Relaxed surfaces of InMg2B2 (R-3m)

Miller indices refer to the conventional cell with roughly a = 3.1 Å, c = 25.4 Å. A slab's termination, or an adsorbate's site, needn't be the most stable one. Unless it was free, the lattice is the bulk crystal's, which may come from another functional.

A (0001) slab (4 B, 2 In and 4 Mg atoms), relaxed in r2SCAN+rVV10 with the first 4 atoms held:
10
Lattice="3.1743 0 0 -1.5871 2.749 0 0 0 28.3076" pbc="T T F"
In 1.587 0.916 12.911
Mg 0 1.833 15.396
B 0 0 17.034
B 1.587 0.916 17.015
Mg 0 0 7.091
B 0 1.833 8.745
B 1.587 0.916 8.768
Mg 0 0 10.385
Mg 0 1.833 18.667
In 0 0 21.299
